Relaxed crystal structures

CaBr4 (C2/m), relaxed in r2SCAN:
{"group": "C2/m", "cell": {"a": 7.425, "b": 4.285, "c": 11.229, "beta": 97.72}, "sites": [["Ca", "2a", 0, 0, 0], ["Br", "4i", 0.6949, 0, 0.1377], ["Br", "4i", 0.5502, 0, 0.4073]]}

Sr2F5 (R3m), relaxed in r2SCAN:
{"group": "R3m", "cell": {"a": 4.277, "c": 18.908}, "sites": [["Sr", "3a", 0, 0, 0], ["Sr", "3a", 0, 0, 0.5113], ["F", "3a", 0, 0, 0.1353], ["F", "3a", 0, 0, 0.2468], ["F", "3a", 0, 0, 0.3802], ["F", "3a", 0, 0, 0.6418], ["F", "3a", 0, 0, 0.8686]]}
